CaInAlTe4 (P4/nbm)

This crystal was derived from BaInAlTe4 (P4/nbm; itself a constructed crystal) by replacing Ba by Ca.

How was it computed?
r2SCAN: meta-GGA DFT (our DFT code), gave the structure
HSE06: hybrid DFT (VASP), at the r2SCAN geometry
PBEsol: plane-wave DFT (our DFT code), relaxed for itself

Computing times, on virtual CPUs of a shared AMD EPYC server
Method | k-points | One run
r2SCAN (our DFT code) | 3×3×4 | 1.9 min on 1 CPU
PBEsol (our DFT code) | 3×3×4 | 33 s on 1 CPU
TM (VASP) | 3×3×4 | not given
r2SCAN+SOC (our DFT code) | 3×3×4 | 96 s on 4 CPUs
HSE06 (VASP) | 2×2×2 | not given
r2SCANh+SOC (our DFT code) | 2×2×2 | 2.7 min on 8 CPUs
One run is the wall time to compute the 14-atom cell from scratch, at fixed geometry with those k-points, plus any analysis of its bands, orbitals and charges, which differs between methods. Semilocal runs correct the energies, forces and stresses of r2SCANh+SOC (our DFT code) for a coarse k-mesh, and a single run's time leaves them out.

Spin-orbit coupling is left out of the properties listed below, though the crystal holds Te. For the thermal conductivity, force constants were fitted to randomly displaced supercells, with k-meshes of their own, for the phonons' Boltzmann equation with three-phonon, four-phonon and isotope scattering. The crystal is perfect, ordered and at its 0 K volume, and conduction and scattering by electrons are left out. With r2SCAN or PBEsol, half of about 90 measured crystals came within a fifth and nine in ten within a factor of 2, not counting the softest and most anharmonic, for which no value is given. Heat that tunnels between modes is added, by Wigner's formula. A random alloy can conduct several times less than an ordered one, and tens of times less if its masses differ widely. A learned potential lacks long-range dipole forces, and is typically 10 to 25% from DFT. A review of the runs doubts the band gap from r2SCANh+SOC (our DFT code), as the step to a band edge, which was taken from another method's bands, may not hold here.

What does the calculation predict?
Property | r2SCAN | HSE06 | PBEsol
Band gap (eV) | 0.88 | 1.21 | 0.35
Formation energy (eV/atom) | −0.895 | n/a | −0.713
Volume per atom (Å³) | 33.86 | n/a | 31.97
Mean lattice thermal conductivity at 300 K (W/(m K)) | 1.27 | n/a | n/a

In r2SCAN the gap is indirect; the valence edge is mainly Te p; the conduction edge is mainly In s and Te p.

What is known of its stability?
At 0 K, r2SCAN finds no imaginary vibration at the zone centre.

Where are the atoms?
Tetragonal, P4/nbm (No. 125, origin choice 1), with a = 8.200 Å, c = 7.050 Å
Al 2c (0, 1/2, 0)
In 2d (0, 1/2, 1/2)
Te 8m (0.180, 0.320, 0.230)
Ca 2a (0, 0, 0)